Relaxed point defects in ZnSb2 (P43212)

Each is one defect in a periodic cell, named by the atoms that it adds and removes. Nearby atoms may have rearranged, and its site needn't be the most stable one. Unless it was free, the lattice is the bulk crystal's, which may come from another functional.

One Zn vacancy (Sb64Zn31, charge -2), relaxed in r2SCAN:
95
Lattice="11.8987 0 0 0 11.8987 0 0 0 21.1309" pbc="T T T"
Sb 7.895 4.983 1.038
Sb 1.978 4.936 1.084
Zn 3.846 6.831 1.135
Zn 9.804 6.839 1.129
Sb 7.93 10.948 1.052
Sb 1.916 10.963 1.062
Zn 3.777 1.001 1.223
Zn 9.922 0.856 1.256
Sb 8.852 2.884 2.642
Sb 2.879 8.823 2.614
Sb 8.802 8.8 2.617
Sb 5.824 0.115 2.663
Sb 5.826 6.05 2.676
Sb 11.764 6.031 2.681
Sb 2.703 2.833 2.828
Sb 0.014 0.181 2.878
Zn 6.849 2.069 4.147
Zn 0.886 8.005 4.137
Sb 11.007 3.821 4.244
Sb 4.929 3.908 4.247
Zn 6.812 8.024 4.161
Sb 10.879 9.861 4.239
Sb 4.923 9.898 4.281
Sb 1.921 1.129 6.076
Sb 7.98 0.997 6.283
Zn 9.863 5.053 6.257
Sb 2.033 6.955 6.283
Sb 7.979 6.962 6.284
Zn 3.906 5.041 6.403
Zn 9.872 11.005 6.399
Zn 3.756 11.124 6.366
Sb 11.853 0.126 7.837
Sb 5.83 0.105 7.856
Sb 3.088 3.029 7.894
Sb 9.051 3.098 7.886
Sb 5.859 6.061 7.887
Sb 11.788 6.05 7.863
Sb 3.093 9.049 7.904
Sb 9.038 9.029 7.932
Zn 5.058 2.091 9.408
Zn 11.008 2.086 9.383
Zn 5.049 8.045 9.412
Zn 11.009 8.031 9.417
Sb 0.982 3.987 9.497
Sb 6.935 3.986 9.512
Sb 0.969 9.94 9.507
Sb 6.91 9.952 9.516
Sb 4.011 0.962 11.567
Sb 9.96 0.962 11.552
Zn 2.089 5.05 11.638
Sb 4.004 6.92 11.571
Sb 9.959 6.912 11.576
Zn 2.092 10.994 11.647
Zn 8.044 5.049 11.654
Zn 8.04 11.003 11.655
Sb 3.072 3.08 13.161
Sb 9.027 3.075 13.163
Sb 0.123 5.835 13.227
Sb 6.069 5.839 13.221
Sb 3.07 9.031 13.175
Sb 9.02 9.03 13.169
Sb 0.121 11.788 13.219
Sb 6.071 11.789 13.232
Zn 5.056 3.874 14.712
Zn 11.006 3.873 14.718
Zn 5.058 9.825 14.721
Zn 11.005 9.828 14.716
Sb 1.022 2.012 14.833
Sb 6.974 2.015 14.841
Sb 1.015 7.962 14.84
Sb 6.969 7.96 14.836
Sb 3.932 4.932 16.862
Sb 9.884 4.921 16.876
Sb 3.936 10.884 16.872
Sb 9.881 10.886 16.867
Zn 2.072 0.893 16.99
Zn 8.013 0.892 17.004
Zn 2.072 6.844 16.993
Zn 8.026 6.84 16.989
Sb 2.861 2.885 18.532
Sb 0.115 5.819 18.48
Sb 6.06 5.826 18.468
Sb 2.864 8.834 18.536
Sb 8.816 8.832 18.529
Sb 0.109 11.781 18.478
Sb 6.045 11.788 18.499
Sb 8.826 2.867 18.555
Zn 6.833 3.851 20.043
Zn 0.898 3.859 20.074
Sb 4.982 7.89 20.121
Sb 10.935 7.892 20.115
Zn 0.895 9.814 20.063
Zn 6.849 9.813 20.059
Sb 10.942 1.931 20.162
Sb 4.956 1.955 20.159

One Zn vacancy (Sb64Zn31, charge -1, atomic moments summing to 0.5 μB), relaxed in r2SCAN:
95
Lattice="11.8987 0 0 0 11.8987 0 0 0 21.1309" pbc="T T T"
Sb 7.891 4.985 1.037
Sb 1.949 10.928 1.028
Sb 7.929 10.947 1.04
Sb 1.946 4.95 1.075
Zn 3.846 6.815 1.123
Zn 9.799 6.844 1.127
Zn 3.816 0.935 1.154
Zn 9.858 0.91 1.201
Sb 2.888 8.802 2.615
Sb 8.831 8.82 2.632
Sb 5.833 0.106 2.654
Sb 0.015 0.185 2.746
Sb 2.729 2.79 2.735
Sb 8.844 2.899 2.658
Sb 5.823 6.037 2.686
Sb 11.752 6.037 2.695
Zn 6.835 2.074 4.159
Zn 0.893 8.02 4.153
Zn 6.822 8.041 4.183
Sb 11.004 3.829 4.269
Sb 4.899 3.9 4.283
Sb 4.922 9.901 4.291
Sb 10.917 9.906 4.266
Sb 1.931 1.111 6.128
Sb 7.974 0.999 6.289
Zn 9.851 5.056 6.276
Sb 2.023 6.96 6.295
Sb 7.973 6.958 6.295
Zn 3.88 5.046 6.433
Zn 9.863 11.011 6.422
Zn 3.765 11.117 6.392
Sb 5.832 0.108 7.87
Sb 11.844 0.126 7.862
Sb 3.08 3.027 7.919
Sb 9.045 3.097 7.894
Sb 5.85 6.06 7.896
Sb 11.777 6.056 7.871
Sb 3.094 9.043 7.916
Sb 9.036 9.023 7.938
Zn 5.059 2.088 9.429
Zn 11.001 2.093 9.401
Zn 5.051 8.049 9.428
Zn 11.01 8.035 9.431
Sb 0.972 3.994 9.509
Sb 6.931 3.986 9.519
Sb 0.973 9.938 9.518
Sb 6.913 9.954 9.523
Sb 4.014 0.956 11.579
Sb 9.958 0.965 11.562
Zn 2.091 5.051 11.647
Sb 4.004 6.918 11.578
Sb 9.961 6.909 11.582
Zn 8.047 5.048 11.659
Zn 2.096 10.995 11.655
Zn 8.043 11.006 11.66
Sb 3.073 3.078 13.163
Sb 9.025 3.076 13.173
Sb 0.125 5.836 13.234
Sb 6.071 5.839 13.222
Sb 3.072 9.031 13.18
Sb 9.022 9.03 13.167
Sb 0.121 11.788 13.22
Sb 6.075 11.785 13.238
Zn 5.058 3.874 14.708
Zn 11.009 3.872 14.719
Zn 5.06 9.821 14.722
Zn 11.006 9.828 14.712
Sb 1.022 2.012 14.829
Sb 6.97 2.017 14.842
Sb 1.015 7.966 14.84
Sb 6.972 7.962 14.831
Sb 3.932 4.933 16.856
Sb 9.886 4.922 16.874
Sb 3.937 10.88 16.873
Sb 9.879 10.885 16.861
Zn 2.076 0.891 16.979
Zn 8.017 0.892 16.997
Zn 2.073 6.841 16.984
Zn 8.029 6.837 16.975
Sb 2.859 2.886 18.521
Sb 8.826 2.871 18.545
Sb 0.112 5.828 18.479
Sb 6.062 5.826 18.459
Sb 2.873 8.825 18.533
Sb 8.813 8.828 18.518
Sb 0.108 11.783 18.468
Sb 6.047 11.787 18.496
Zn 6.843 3.861 20.033
Zn 0.889 9.803 20.024
Zn 6.851 9.805 20.045
Sb 10.948 1.939 20.139
Sb 4.969 1.972 20.134
Zn 0.898 3.86 20.054
Sb 4.991 7.882 20.119
Sb 10.927 7.895 20.115

One Zn vacancy (Sb64Zn31, charge +1, atomic moments summing to 0.5 μB), relaxed in r2SCAN:
95
Lattice="11.8987 0 0 0 11.8987 0 0 0 21.1309" pbc="T T T"
Sb 7.895 4.988 1.026
Sb 1.974 10.905 1.011
Sb 7.946 10.959 1.019
Zn 3.835 0.896 1.106
Sb 1.932 4.935 1.09
Zn 3.835 6.794 1.108
Zn 9.803 6.843 1.115
Zn 9.815 0.973 1.169
Sb 5.845 0.099 2.625
Sb 2.886 8.774 2.611
Sb 8.875 8.838 2.624
Sb 0.035 0.208 2.675
Sb 2.738 2.745 2.717
Sb 8.836 2.917 2.679
Sb 5.828 6.03 2.669
Sb 11.739 6.024 2.704
Zn 6.819 2.072 4.169
Zn 0.889 8.026 4.165
Zn 6.863 8.038 4.178
Sb 4.953 9.873 4.249
Sb 10.994 3.833 4.306
Sb 4.896 3.895 4.282
Sb 10.951 9.942 4.27
Sb 2.057 0.995 6.238
Sb 7.968 0.998 6.287
Zn 9.84 5.053 6.305
Sb 2.008 6.954 6.3
Sb 7.973 6.952 6.299
Zn 3.879 5.066 6.411
Zn 3.904 10.973 6.407
Zn 9.844 11.015 6.407
Sb 5.849 0.108 7.896
Sb 11.815 0.132 7.864
Sb 3.061 3.051 7.905
Sb 9.03 3.087 7.914
Sb 5.839 6.07 7.895
Sb 11.77 6.052 7.886
Sb 3.08 9.007 7.945
Sb 9.041 9.022 7.932
Zn 10.993 2.093 9.423
Zn 11.009 8.04 9.439
Zn 5.061 2.092 9.453
Sb 0.96 3.99 9.525
Sb 6.916 3.999 9.524
Zn 5.057 8.042 9.455
Sb 6.924 9.939 9.531
Sb 0.961 9.953 9.525
Sb 3.988 0.97 11.588
Sb 9.95 0.965 11.577
Sb 3.994 6.916 11.589
Sb 9.948 6.918 11.582
Zn 2.089 5.056 11.663
Zn 8.039 5.055 11.671
Zn 2.089 11.004 11.666
Zn 8.043 11.008 11.667
Sb 3.065 3.091 13.179
Sb 9.018 3.084 13.175
Sb 0.112 5.839 13.226
Sb 6.064 5.842 13.226
Sb 3.064 9.036 13.18
Sb 9.017 9.034 13.176
Sb 0.115 11.792 13.226
Sb 6.065 11.801 13.225
Zn 5.058 3.878 14.715
Zn 11.005 3.877 14.718
Zn 5.054 9.845 14.717
Zn 11.005 9.831 14.716
Sb 1.012 2.018 14.833
Sb 6.962 2.021 14.836
Sb 1.007 7.968 14.83
Sb 6.957 7.974 14.82
Sb 3.928 4.939 16.854
Sb 9.883 4.931 16.868
Sb 3.935 10.889 16.874
Sb 9.876 10.889 16.862
Zn 2.076 0.894 16.974
Zn 8.021 0.893 16.983
Zn 2.07 6.84 16.97
Zn 8.028 6.841 16.966
Sb 2.854 2.895 18.519
Sb 8.818 2.877 18.529
Sb 0.11 5.834 18.479
Sb 6.058 5.838 18.457
Sb 2.873 8.826 18.525
Sb 8.805 8.833 18.515
Sb 0.101 11.79 18.471
Sb 6.041 11.799 18.504
Zn 0.899 3.863 20.05
Zn 6.852 3.869 20.019
Zn 0.88 9.794 19.999
Zn 6.846 9.805 20.037
Sb 4.974 1.996 20.124
Sb 10.948 1.956 20.121
Sb 4.988 7.884 20.121
Sb 10.924 7.898 20.108

One Sb vacancy (Sb63Zn32, charge +1), relaxed in r2SCAN:
95
Lattice="11.8987 0 0 0 11.8987 0 0 0 21.1309" pbc="T T T"
Sb 1.951 4.961 1.038
Sb 1.994 10.909 1.012
Sb 7.899 10.919 1.03
Zn 3.88 0.897 1.106
Zn 9.787 0.899 1.136
Sb 7.914 4.869 1.106
Zn 3.871 6.803 1.105
Zn 9.802 6.771 1.11
Sb 11.813 0.092 2.625
Sb 2.909 2.856 2.627
Sb 2.891 8.778 2.612
Sb 8.853 8.788 2.589
Sb 5.835 0.083 2.684
Sb 5.837 6.008 2.678
Sb 11.78 6.031 2.683
Sb 8.798 2.761 2.791
Zn 0.898 2.055 4.101
Zn 6.903 7.949 4.137
Zn 0.876 8.021 4.147
Sb 4.988 9.82 4.242
Sb 10.89 9.897 4.241
Sb 4.943 3.911 4.322
Sb 10.913 3.896 4.297
Zn 6.767 1.913 4.395
Zn 3.501 10.819 6.141
Sb 1.98 1.046 6.279
Sb 1.951 6.939 6.3
Sb 7.995 6.896 6.282
Zn 9.778 4.912 6.44
Zn 3.878 5.121 6.406
Zn 9.817 10.992 6.381
Sb 7.633 0.625 6.719
Sb 11.761 0.135 7.877
Sb 3.093 3.094 7.9
Sb 11.743 5.992 7.92
Sb 5.839 6.168 7.912
Sb 9.104 8.955 7.898
Sb 8.903 2.874 7.961
Sb 3.02 9.017 7.951
Sb 7.002 10.359 9.125
Zn 5.173 8.296 9.367
Zn 10.995 2.096 9.463
Zn 11.017 8.001 9.469
Sb 0.915 9.964 9.538
Sb 0.986 3.973 9.554
Sb 6.933 4.112 9.561
Zn 4.878 2.473 9.724
Sb 4.091 7.026 11.522
Zn 8.04 11.068 11.498
Sb 4.003 0.92 11.611
Sb 9.979 0.997 11.607
Zn 2.169 5.117 11.639
Sb 9.972 6.913 11.602
Zn 8.067 5.083 11.732
Zn 2.061 10.987 11.682
Sb 9 9.082 13.086
Sb 3.109 3.11 13.16
Sb 9.054 3.109 13.197
Sb 0.173 5.867 13.212
Sb 6.069 5.883 13.237
Sb 3.089 9.062 13.184
Sb 6.124 11.797 13.194
Sb 0.131 11.828 13.252
Zn 5.083 3.891 14.719
Zn 11.058 3.915 14.711
Zn 5.088 9.869 14.71
Zn 10.986 9.856 14.688
Sb 6.988 2.024 14.821
Sb 1.053 2.052 14.835
Sb 1.017 7.995 14.828
Sb 6.995 8.01 14.818
Sb 9.898 4.95 16.845
Sb 3.945 4.936 16.867
Sb 3.937 10.894 16.858
Sb 9.883 10.879 16.865
Zn 2.076 0.896 16.984
Zn 8.027 0.89 16.971
Zn 2.076 6.84 16.97
Zn 8.028 6.847 16.967
Sb 2.875 2.883 18.522
Sb 8.822 2.891 18.494
Sb 0.12 5.832 18.458
Sb 6.076 5.832 18.467
Sb 2.875 8.825 18.502
Sb 8.823 8.823 18.523
Sb 0.104 11.788 18.473
Sb 6.067 11.781 18.456
Zn 6.867 3.849 20.035
Zn 0.893 3.853 20.019
Zn 0.901 9.798 20.012
Zn 6.843 9.805 20.015
Sb 5.001 1.948 20.098
Sb 10.916 1.961 20.116
Sb 4.989 7.894 20.104
Sb 10.937 7.878 20.116

One Sb vacancy (Sb63Zn32, charge +3), relaxed in r2SCAN:
95
Lattice="11.8987 0 0 0 11.8987 0 0 0 21.1309" pbc="T T T"
Sb 7.893 4.944 1.043
Sb 1.948 4.996 1.006
Sb 1.94 10.927 1.018
Sb 7.915 10.906 1.002
Zn 9.826 0.835 1.088
Zn 3.814 0.904 1.051
Zn 3.862 6.842 1.068
Zn 9.804 6.798 1.104
Sb 5.821 0.119 2.568
Sb 2.852 2.859 2.579
Sb 5.832 6.063 2.645
Sb 2.914 8.818 2.591
Sb 8.839 8.785 2.594
Sb 11.78 0.074 2.675
Sb 8.893 2.817 2.654
Sb 11.804 6.059 2.669
Zn 0.87 2.073 4.123
Zn 6.71 2.07 4.104
Sb 4.892 3.951 4.23
Zn 0.953 8.01 4.151
Zn 6.886 7.986 4.151
Sb 5.006 9.884 4.208
Sb 10.911 3.948 4.295
Sb 10.906 9.813 4.25
Sb 8.158 1.144 6.028
Zn 3.514 10.824 6.131
Sb 1.985 1.041 6.272
Sb 2.071 6.994 6.321
Sb 7.994 6.998 6.328
Zn 9.92 11.117 6.31
Zn 3.879 5.067 6.37
Zn 9.834 5.07 6.43
Sb 11.829 0.096 7.924
Sb 9.043 2.989 7.915
Sb 3.103 3.077 7.903
Sb 5.843 6.056 7.865
Sb 11.828 6.055 7.888
Sb 3.199 9.046 8.011
Sb 9.013 9.122 7.966
Zn 11.046 2.087 9.439
Zn 11.065 8.05 9.423
Sb 0.991 3.989 9.53
Sb 6.954 4.032 9.502
Zn 5.13 7.929 9.551
Sb 1.019 9.938 9.554
Zn 4.869 2.436 9.738
Sb 7.145 9.6 9.946
Sb 9.952 6.883 11.53
Sb 4.01 0.904 11.649
Sb 9.988 1.054 11.609
Sb 3.949 6.876 11.629
Zn 2.08 5.003 11.705
Zn 8.038 5.051 11.675
Zn 2.086 10.971 11.719
Zn 8.047 11.228 11.728
Sb 8.957 9.003 13.093
Sb 3.069 3.058 13.213
Sb 9.005 3.12 13.219
Sb 0.094 5.837 13.216
Sb 6.048 5.814 13.225
Sb 3.061 9.017 13.216
Sb 0.117 11.827 13.23
Sb 6.072 11.796 13.325
Zn 5.052 3.878 14.741
Zn 11 3.898 14.741
Zn 10.986 9.889 14.707
Sb 6.949 7.949 14.814
Sb 0.953 7.973 14.822
Zn 5.045 9.798 14.767
Sb 0.992 2.03 14.862
Sb 6.963 2.044 14.884
Sb 9.872 4.937 16.871
Sb 3.908 4.953 16.853
Sb 3.911 10.889 16.877
Sb 9.844 10.882 16.871
Zn 2.056 0.89 16.991
Zn 8.012 0.893 17
Zn 2.03 6.847 16.972
Zn 8.024 6.834 16.971
Sb 6.044 5.843 18.449
Sb 2.851 2.892 18.5
Sb 8.811 2.885 18.518
Sb 0.09 5.835 18.469
Sb 2.835 8.83 18.509
Sb 8.797 8.819 18.51
Sb 0.085 11.769 18.475
Sb 6.04 11.79 18.469
Zn 0.894 3.861 20.009
Zn 6.842 3.86 20.011
Zn 0.872 9.789 20.03
Zn 6.83 9.806 20
Sb 4.972 1.974 20.083
Sb 10.933 1.964 20.105
Sb 4.973 7.913 20.08
Sb 10.916 7.889 20.105

One Sb vacancy (Sb63Zn32, charge -1), relaxed in r2SCAN:
95
Lattice="11.8987 0 0 0 11.8987 0 0 0 21.1309" pbc="T T T"
Sb 1.959 4.996 1.036
Sb 7.922 4.989 1.017
Sb 1.965 10.935 1.037
Sb 7.91 10.932 1.027
Zn 3.866 0.9 1.125
Zn 9.811 0.905 1.125
Zn 3.867 6.85 1.128
Zn 9.821 6.852 1.115
Sb 2.908 2.884 2.625
Sb 8.835 2.871 2.629
Sb 2.895 8.824 2.646
Sb 8.861 8.823 2.624
Sb 11.787 0.1 2.671
Sb 5.867 0.153 2.666
Sb 5.853 6.056 2.664
Sb 11.796 6.082 2.683
Zn 0.895 2.085 4.122
Zn 6.897 7.981 4.167
Zn 0.876 8.062 4.194
Sb 5.014 9.889 4.248
Zn 6.963 2.023 4.271
Sb 5.005 3.913 4.264
Sb 10.893 3.943 4.269
Sb 10.853 9.928 4.336
Zn 3.558 10.783 6.249
Sb 1.98 1.006 6.283
Sb 2.019 6.964 6.316
Sb 7.988 6.995 6.342
Zn 3.919 5.082 6.374
Zn 9.811 5.05 6.422
Zn 9.601 11.151 6.375
Sb 7.558 0.937 6.544
Sb 11.721 0.111 7.844
Sb 8.978 2.992 7.851
Sb 3.099 3.069 7.893
Sb 5.84 6.109 7.927
Sb 11.78 6.051 7.904
Sb 8.953 9.104 7.99
Sb 3.137 8.956 8.059
Sb 6.743 10.252 9.34
Zn 10.951 2.086 9.42
Zn 10.935 8.061 9.413
Sb 0.969 3.964 9.519
Sb 6.986 4.061 9.537
Sb 0.925 9.945 9.493
Zn 5.309 8.106 9.606
Zn 4.943 2.395 9.664
Zn 8.011 10.862 11.526
Sb 4.045 0.865 11.593
Sb 9.926 0.914 11.558
Sb 4.036 6.88 11.583
Sb 9.969 6.912 11.591
Zn 2.072 10.942 11.644
Zn 2.118 5.022 11.657
Zn 8.072 5.055 11.711
Sb 3.105 3.035 13.149
Sb 9.04 3.045 13.169
Sb 0.143 5.829 13.221
Sb 3.086 8.998 13.162
Sb 9.025 9.025 13.176
Sb 6.151 11.742 13.219
Sb 0.122 11.781 13.205
Sb 6.084 5.825 13.252
Zn 5.066 3.858 14.714
Zn 11.024 3.871 14.7
Zn 5.067 9.827 14.699
Zn 11.015 9.823 14.701
Sb 1.031 2.003 14.811
Sb 6.976 2.002 14.827
Sb 1.026 7.962 14.826
Sb 6.97 7.963 14.84
Sb 9.891 4.93 16.85
Sb 3.941 10.882 16.847
Sb 3.934 4.929 16.852
Sb 9.897 10.883 16.854
Zn 2.081 0.892 16.967
Zn 8.03 0.889 16.973
Zn 2.078 6.843 16.968
Zn 8.03 6.84 16.975
Sb 2.873 2.878 18.515
Sb 8.828 2.876 18.514
Sb 0.118 5.83 18.455
Sb 6.064 5.826 18.455
Sb 2.877 8.828 18.51
Sb 8.829 8.828 18.513
Sb 0.124 11.783 18.459
Sb 6.065 11.776 18.456
Zn 0.904 3.863 20.025
Zn 6.852 3.858 20.018
Zn 0.912 9.811 20.022
Zn 6.853 9.806 20.02
Sb 4.993 1.943 20.104
Sb 10.945 1.947 20.112
Sb 4.992 7.894 20.105
Sb 10.95 7.899 20.104

One Sb vacancy (Sb63Zn32, charge -3), loosely relaxed in r2SCAN:
95
Lattice="11.8987 0 0 0 11.8987 0 0 0 21.1309" pbc="T T T"
Sb 1.956 10.919 1.011
Sb 7.858 10.92 1.05
Zn 9.747 0.898 1.122
Sb 7.825 4.942 1.1
Sb 1.933 4.951 1.051
Zn 3.855 6.797 1.15
Zn 9.766 6.785 1.143
Zn 3.871 0.895 1.159
Sb 11.738 0.076 2.616
Sb 2.839 8.782 2.6
Sb 8.779 8.77 2.616
Sb 5.827 0.096 2.737
Sb 2.822 2.82 2.661
Sb 8.779 2.836 2.693
Sb 11.748 6.003 2.698
Sb 5.74 5.96 2.804
Zn 0.834 8.02 4.148
Zn 0.855 1.939 4.196
Zn 6.806 7.969 4.186
Zn 6.775 2.103 4.275
Sb 10.872 3.882 4.343
Sb 4.91 9.826 4.265
Sb 10.828 9.877 4.252
Sb 4.758 3.868 4.499
Sb 2.168 1.194 6.315
Sb 7.902 6.91 6.326
Sb 1.917 7.008 6.301
Zn 3.763 11.043 6.306
Sb 7.96 1.068 6.408
Zn 9.768 10.998 6.423
Zn 9.884 5.127 6.512
Zn 3.499 4.903 6.877
Sb 11.887 0.095 7.716
Sb 5.686 0.259 7.867
Sb 5.761 5.993 7.947
Sb 3.089 9.039 7.911
Sb 11.87 5.994 8.021
Sb 8.971 9.002 7.95
Sb 9.141 3.099 8.085
Sb 2.127 3.698 9.051
Zn 11.587 2.201 9.275
Zn 4.552 2.319 9.279
Zn 11.028 8.06 9.339
Zn 5.057 8.073 9.446
Sb 0.97 9.994 9.498
Sb 6.842 10.07 9.482
Sb 6.86 3.926 9.563
Sb 10.146 1.062 11.446
Zn 2.213 4.945 11.38
Sb 4.044 0.956 11.543
Sb 9.986 6.924 11.514
Zn 8.066 5.053 11.615
Sb 4.035 6.932 11.596
Zn 8.139 11.084 11.58
Zn 2.108 11.042 11.658
Sb 0.236 5.786 13.022
Sb 3.112 3.068 13.145
Sb 9.089 3.085 13.12
Sb 9.054 9.04 13.11
Sb 6.123 5.86 13.22
Sb 3.11 9.062 13.164
Sb 0.138 11.796 13.242
Sb 6.149 11.81 13.195
Zn 11.078 3.93 14.624
Zn 5.104 3.874 14.667
Sb 1.04 7.905 14.743
Zn 11.032 9.79 14.678
Zn 5.12 9.867 14.681
Sb 1.053 2.031 14.829
Sb 7.036 2.031 14.804
Sb 7.011 7.992 14.813
Sb 3.953 4.911 16.83
Sb 9.916 4.938 16.81
Sb 3.945 10.88 16.837
Sb 9.897 10.859 16.842
Zn 2.078 6.823 16.923
Zn 2.076 0.89 16.975
Zn 8.034 0.884 16.957
Zn 8.038 6.838 16.954
Sb 6.069 5.822 18.446
Sb 2.884 2.87 18.522
Sb 8.833 2.886 18.493
Sb 0.125 5.822 18.451
Sb 2.878 8.804 18.488
Sb 8.824 8.814 18.524
Sb 0.114 11.761 18.465
Sb 6.065 11.774 18.455
Zn 0.9 3.848 20.026
Zn 6.856 3.854 20.026
Zn 0.905 9.772 20.014
Zn 6.837 9.796 20.027
Sb 4.996 1.934 20.125
Sb 10.923 1.937 20.11
Sb 4.984 7.866 20.118
Sb 10.928 7.859 20.131

One Sb vacancy (Sb63Zn32, charge +2, atomic moments summing to 0.5 μB), relaxed in r2SCAN:
95
Lattice="11.8987 0 0 0 11.8987 0 0 0 21.1309" pbc="T T T"
Sb 1.948 4.996 1.024
Sb 7.903 4.987 1.016
Sb 1.934 10.942 1.024
Sb 7.908 10.926 1.016
Zn 3.838 0.9 1.075
Zn 9.806 0.885 1.1
Zn 3.862 6.842 1.087
Zn 9.811 6.845 1.111
Sb 5.834 0.133 2.615
Sb 2.877 2.864 2.592
Sb 8.842 2.865 2.615
Sb 2.895 8.824 2.595
Sb 8.839 8.812 2.615
Sb 11.764 0.096 2.679
Sb 5.837 6.059 2.651
Sb 11.793 6.07 2.678
Zn 0.88 2.083 4.109
Zn 6.831 2.064 4.14
Sb 4.941 3.923 4.225
Zn 0.93 8.026 4.166
Zn 6.887 7.971 4.158
Sb 5.005 9.876 4.2
Sb 10.892 3.932 4.256
Sb 10.887 9.856 4.285
Zn 3.545 10.835 6.134
Sb 1.977 1.032 6.269
Sb 7.887 0.993 6.286
Zn 3.917 5.066 6.344
Sb 2.091 6.993 6.311
Sb 8.002 6.967 6.329
Zn 9.837 5.047 6.396
Zn 9.816 11.12 6.353
Sb 11.802 0.09 7.909
Sb 9.028 2.997 7.882
Sb 3.112 3.076 7.881
Sb 5.863 6.034 7.877
Sb 11.839 6.04 7.859
Sb 3.216 9.047 8.008
Sb 9.034 9.055 7.98
Zn 11.019 2.104 9.404
Zn 11.082 8.022 9.416
Sb 0.998 3.98 9.517
Sb 6.976 4.014 9.521
Zn 5.145 7.922 9.543
Sb 1.021 9.932 9.534
Zn 4.886 2.42 9.705
Sb 7.172 9.579 9.946
Sb 9.969 6.871 11.532
Sb 4.008 0.906 11.627
Sb 9.998 1.072 11.599
Sb 3.955 6.886 11.628
Zn 2.076 5.021 11.688
Zn 8.04 5.053 11.686
Zn 2.083 10.969 11.7
Zn 8.043 11.262 11.694
Sb 8.947 9.007 13.052
Sb 3.074 3.065 13.19
Sb 9.008 3.121 13.229
Sb 0.101 5.831 13.231
Sb 6.05 5.82 13.226
Sb 3.061 9.026 13.214
Sb 0.117 11.821 13.219
Sb 6.067 11.798 13.305
Zn 5.05 3.879 14.733
Zn 10.965 9.885 14.688
Sb 1.009 2.023 14.849
Zn 11.009 3.887 14.752
Sb 0.952 7.982 14.825
Sb 6.958 7.955 14.805
Zn 5.051 9.804 14.762
Sb 6.957 2.038 14.88
Sb 3.899 4.953 16.846
Sb 9.878 4.937 16.877
Sb 3.923 10.891 16.878
Sb 9.842 10.885 16.86
Zn 2.065 0.891 16.983
Zn 8.004 0.893 17.004
Zn 8.023 6.835 16.967
Zn 2.022 6.853 16.975
Sb 6.04 5.837 18.437
Sb 0.094 11.77 18.448
Sb 2.849 2.892 18.503
Sb 8.815 2.881 18.522
Sb 0.094 5.836 18.479
Sb 2.847 8.831 18.51
Sb 8.8 8.821 18.506
Sb 6.045 11.787 18.478
Zn 0.891 3.858 20.023
Zn 6.843 3.865 20.006
Zn 0.885 9.807 20.02
Zn 6.84 9.805 20.016
Sb 10.938 1.946 20.098
Sb 4.971 1.972 20.088
Sb 4.979 7.905 20.085
Sb 10.922 7.908 20.104

One interstitial Zn atom (Sb64Zn33, charge +2), loosely relaxed in r2SCAN:
97
Lattice="11.8987 0 0 0 11.8987 0 0 0 21.1309" pbc="T T T"
Sb 1.942 4.932 1.001
Sb 1.96 10.896 1.014
Sb 7.91 10.929 1.048
Zn 9.82 0.867 1.122
Sb 8.028 4.942 1.053
Zn 3.773 6.938 1.113
Zn 9.88 6.881 1.111
Zn 3.858 0.854 1.152
Sb 2.878 2.842 2.632
Sb 8.845 8.799 2.614
Sb 5.84 0.085 2.687
Sb 11.804 0.075 2.661
Sb 8.845 2.8 2.668
Sb 5.871 6.034 2.66
Sb 11.796 6.028 2.687
Sb 2.84 8.8 2.685
Zn 0.894 2.031 4.175
Zn 6.828 2.041 4.19
Zn 0.844 7.971 4.219
Zn 6.882 8.069 4.192
Sb 4.941 3.921 4.277
Sb 10.905 3.905 4.292
Sb 4.939 9.86 4.289
Sb 10.886 9.868 4.282
Sb 2.022 0.982 6.302
Sb 7.96 0.99 6.313
Sb 2.011 6.942 6.327
Sb 7.959 6.909 6.297
Zn 9.835 5.029 6.434
Zn 3.873 5.051 6.423
Zn 3.873 10.978 6.445
Zn 9.827 11.002 6.419
Sb 5.834 0.096 7.909
Sb 11.784 0.108 7.898
Sb 3.083 3.049 7.94
Sb 11.781 6.045 7.915
Sb 5.825 6.054 7.906
Sb 9.021 8.995 7.923
Sb 9.023 3.047 7.955
Sb 3.068 8.999 7.975
Zn 5.048 2.083 9.457
Zn 10.999 2.082 9.455
Sb 0.967 3.979 9.537
Sb 6.905 3.988 9.536
Zn 5.05 8.034 9.465
Zn 10.986 8.031 9.453
Sb 0.941 9.939 9.544
Sb 6.916 9.925 9.533
Sb 9.939 0.943 11.584
Sb 3.977 0.967 11.59
Sb 3.988 6.906 11.593
Sb 9.925 6.917 11.595
Zn 2.083 5.049 11.672
Zn 8.035 5.051 11.664
Zn 2.081 10.998 11.673
Zn 8.032 10.986 11.673
Sb 3.05 3.084 13.187
Sb 8.999 3.068 13.156
Sb 0.097 5.836 13.22
Sb 6.055 5.827 13.222
Sb 3.047 9.024 13.174
Sb 8.993 9.023 13.205
Sb 0.108 11.786 13.23
Sb 6.046 11.781 13.212
Zn 5.052 3.875 14.706
Zn 10.98 3.873 14.683
Zn 5.028 9.837 14.695
Zn 11 9.828 14.709
Sb 0.983 2.023 14.826
Sb 6.941 2.012 14.802
Sb 0.989 7.963 14.817
Sb 6.909 7.96 14.832
Sb 9.861 4.94 16.838
Sb 3.906 10.908 16.838
Sb 9.869 10.888 16.846
Zn 7.97 0.844 16.91
Sb 3.919 4.943 16.852
Zn 2.041 6.831 16.94
Zn 8.077 6.887 16.934
Zn 2.031 0.896 16.954
Sb 8.798 2.842 18.442
Sb 0.085 5.84 18.442
Sb 6.029 11.797 18.444
Sb 2.841 2.88 18.497
Sb 6.036 5.877 18.463
Sb 2.799 8.849 18.461
Sb 8.802 8.848 18.516
Sb 0.076 11.806 18.467
Zn 6.935 3.78 20.013
Zn 0.851 3.858 19.977
Zn 0.865 9.821 20.008
Zn 6.884 9.88 20.018
Sb 4.933 1.946 20.129
Sb 10.894 1.961 20.114
Sb 10.929 7.91 20.082
Sb 4.942 8.032 20.074
Zn 5.181 5.189 21.124
